Relaxed structures from a DFT study of O at the asymmetric 35.4° grain boundary (1 -4 1)/(-11 -4 5) (Σ27) in fcc Cu

They can include metastable forms and reference structures, such as a clean host or a free molecule. Learned potentials proposed many of the starting structures, and made any amorphous part.

A form of the boundary (Cu232O4), relaxed in r2SCAN:
236
Lattice="7.5851 0 -0.0031 2.5284 10.727 -0.0025 -0.4861 -6.7679 33.4599" pbc="T T T"
Cu 3.793 0 0
Cu 6.32 -0.003 0.014
Cu 2.519 6.56 0.448
Cu 5.039 6.563 0.443
Cu 7.568 6.561 0.435
Cu 1.287 2.378 0.824
Cu 3.821 2.377 0.835
Cu 6.343 2.376 0.835
Cu 2.524 8.934 1.277
Cu 5.034 8.943 1.277
Cu 7.563 8.937 1.272
Cu 1.263 4.758 1.657
Cu 3.805 4.76 1.665
Cu 6.324 4.758 1.667
Cu 2.539 0.593 2.107
Cu 5.069 0.596 2.124
Cu 7.617 0.59 2.104
Cu 3.767 7.164 2.585
Cu 6.284 7.16 2.553
Cu 8.815 7.15 2.557
Cu 2.565 2.956 2.931
Cu 5.095 2.97 2.949
Cu 7.632 2.967 2.928
Cu 8.854 9.524 3.342
Cu 3.799 9.542 3.416
Cu 6.294 9.528 3.37
Cu 2.509 5.325 3.723
Cu 5.057 5.346 3.778
Cu 7.541 5.355 3.758
Cu 3.792 1.174 4.235
Cu 6.408 1.197 4.194
Cu 1.333 1.156 4.277
Cu 7.499 7.746 4.707
Cu 2.434 7.786 4.694
Cu 5.025 7.766 4.721
Cu 1.319 3.517 5.02
Cu 3.866 3.527 5.062
Cu 6.393 3.575 5.059
Cu 5.1 -0.6 5.344
Cu 7.622 -0.607 5.499
Cu 2.601 -0.664 5.628
Cu 8.759 5.93 5.742
Cu 3.71 5.973 5.726
Cu 6.195 5.894 5.994
Cu 5.16 1.745 6.226
Cu 7.62 1.849 6.364
Cu 2.711 1.736 6.549
Cu 3.649 8.216 6.887
Cu 8.737 8.699 6.92
Cu 2.573 4.243 6.965
Cu 6.184 8.231 6.995
Cu 7.702 4.197 7.153
Cu 5.335 3.922 7.332
Cu 4.409 -0.136 7.543
O 1.268 1.172 7.806
Cu 7.265 -0.016 7.905
Cu 1.858 6.619 7.929
Cu 4.101 5.831 8.025
Cu 2.147 -0.683 8.206
O 7.678 7.552 8.208
Cu 5.67 1.762 8.593
Cu 6.687 5.9 8.68
Cu 3.599 3.143 8.821
Cu 1.5 4.539 9.081
Cu 4.874 7.701 9.137
Cu 2.688 8.726 9.239
Cu 5.65 -0.613 9.544
Cu 3.592 0.818 9.646
Cu 1.41 2.11 9.568
Cu 6.901 3.597 9.681
Cu 4.877 4.937 10.063
Cu 2.816 6.36 10.181
Cu 8.158 7.704 10.174
Cu 3.556 -1.488 10.449
Cu 1.414 -0.226 10.556
Cu 6.936 1.176 10.663
Cu 4.875 2.569 10.87
Cu 2.747 3.932 11.026
Cu 8.14 5.383 11.106
Cu 6.058 6.775 11.201
Cu 3.982 8.157 11.416
Cu 6.921 -1.232 11.533
Cu 4.836 0.208 11.744
Cu 2.684 1.578 11.795
Cu 8.174 2.967 11.845
Cu 6.102 4.36 12.111
Cu 3.991 5.743 12.276
Cu 9.435 7.134 12.345
Cu 4.814 -2.207 12.48
Cu 2.702 -0.792 12.687
Cu 0.589 0.577 12.788
Cu 6.108 1.974 12.957
Cu 3.991 3.357 13.099
Cu 1.851 4.752 13.203
Cu 7.326 6.154 13.35
Cu 5.237 7.541 13.503
Cu 0.594 -1.807 13.651
Cu 6.085 -0.417 13.8
Cu 3.966 0.994 13.93
Cu 1.847 2.377 14.029
Cu 7.35 3.759 14.188
Cu 5.241 5.155 14.362
Cu 3.117 6.546 14.478
Cu 6.068 -2.796 14.614
Cu 3.971 -1.401 14.759
Cu 1.854 -0.005 14.909
Cu 7.345 1.378 15.056
Cu 5.241 2.77 15.197
Cu 3.118 4.162 15.318
Cu 8.596 5.554 15.452
Cu 6.492 6.946 15.607
Cu 1.858 -2.393 15.756
Cu 7.339 -1.007 15.899
Cu 5.228 0.389 16.033
Cu 3.113 1.783 16.16
Cu 8.6 3.17 16.3
Cu 6.498 4.559 16.453
Cu 4.382 5.95 16.593
Cu 9.864 7.341 16.726
Cu 5.231 -1.996 16.868
Cu 3.116 -0.605 17.009
Cu 1.014 0.784 17.161
Cu 6.501 2.172 17.301
Cu 4.386 3.565 17.428
Cu 2.274 4.962 17.562
Cu 7.756 6.348 17.705
Cu 3.122 -2.992 17.854
Cu 1.017 -1.599 18.009
Cu 6.495 -0.207 18.143
Cu 4.372 1.184 18.264
Cu 2.268 2.577 18.406
Cu 7.76 3.96 18.553
Cu 5.643 5.355 18.702
Cu 3.546 6.75 18.848
Cu 6.496 -2.591 18.984
Cu 4.373 -1.2 19.099
Cu 2.263 0.195 19.274
Cu 7.766 1.577 19.432
Cu 5.647 2.961 19.532
Cu 3.529 4.372 19.662
Cu 9.019 5.762 19.81
Cu 4.376 -3.586 19.958
Cu 2.287 -2.199 20.111
Cu 7.763 -0.798 20.258
Cu 5.623 0.598 20.362
Cu 3.506 1.98 20.504
Cu 9.025 3.377 20.674
Cu 6.912 4.746 20.774
Cu 4.8 6.161 20.982
Cu 0.178 -3.18 21.116
Cu 5.623 -1.789 21.185
Cu 3.512 -0.406 21.35
Cu 1.44 0.987 21.616
Cu 6.93 2.376 21.666
Cu 4.778 3.747 21.717
Cu 2.692 5.186 21.928
Cu 5.631 -4.202 22.045
Cu 3.555 -2.821 22.26
Cu 1.473 -1.428 22.355
Cu 6.867 0.022 22.435
Cu 4.739 1.386 22.591
Cu 2.677 2.778 22.799
Cu 8.2 4.18 22.905
Cu 6.057 5.442 23.013
Cu 1.455 -3.75 23.287
Cu 6.798 -2.406 23.28
Cu 4.737 -0.982 23.398
Cu 2.713 0.358 23.78
Cu 6.021 3.136 23.815
Cu 8.203 1.844 23.893
Cu 3.963 4.567 23.918
Cu 6.926 -4.771 24.222
Cu 4.74 -3.747 24.324
Cu 8.114 -0.584 24.38
Cu 6.014 0.812 24.64
Cu 2.926 -1.946 24.782
Cu 3.944 2.193 24.869
O 1.936 -3.597 25.253
Cu 7.467 4.637 25.255
Cu 5.512 -1.876 25.436
Cu 7.755 -2.664 25.533
Cu 2.349 3.97 25.556
O 8.345 2.783 25.655
Cu 5.205 4.09 25.918
Cu 4.279 0.032 26.13
Cu 1.911 -0.242 26.308
Cu 0.876 -4.745 26.541
Cu 3.43 -4.277 26.467
Cu 7.04 -0.289 26.496
Cu 5.965 -4.262 26.574
Cu 6.903 2.219 26.913
Cu 1.994 2.105 27.098
Cu 4.454 2.21 27.235
Cu 3.418 -1.939 27.467
Cu 0.855 -1.975 27.719
Cu 5.903 -2.018 27.736
Cu 7.013 4.618 27.833
Cu 9.577 4.562 27.959
Cu 4.513 4.554 28.118
Cu 3.22 0.38 28.402
Cu 5.748 0.428 28.4
Cu 8.295 0.438 28.441
Cu 4.588 -3.811 28.74
Cu 2.114 -3.792 28.754
Cu 7.179 -3.831 28.768
Cu 5.821 2.781 29.226
Cu 8.28 2.798 29.184
Cu 3.205 2.757 29.268
Cu 2.073 -1.4 29.703
Cu 4.557 -1.392 29.683
Cu 7.105 -1.371 29.738
Cu 5.814 -5.587 30.045
Cu 0.76 -5.569 30.119
Cu 3.319 -5.573 30.092
Cu 1.981 0.987 30.533
Cu 4.519 0.985 30.513
Cu 7.048 0.998 30.53
Cu 0.798 -3.195 30.904
Cu 3.329 -3.206 30.908
Cu 5.847 -3.209 30.876
Cu 4.544 3.359 31.337
Cu 1.997 3.365 31.357
Cu 7.075 3.361 31.354
Cu 3.29 -0.804 31.794
Cu 5.808 -0.805 31.797
Cu 8.351 -0.804 31.804
Cu 2.051 -4.982 32.189
Cu 4.58 -4.988 32.184
Cu 7.09 -4.98 32.185
Cu 3.27 1.578 32.626
Cu 5.793 1.577 32.627
Cu 8.326 1.576 32.637
Cu 2.046 -2.606 33.026
Cu 4.575 -2.608 33.019
Cu 7.094 -2.605 33.013
Cu 3.294 3.958 33.447
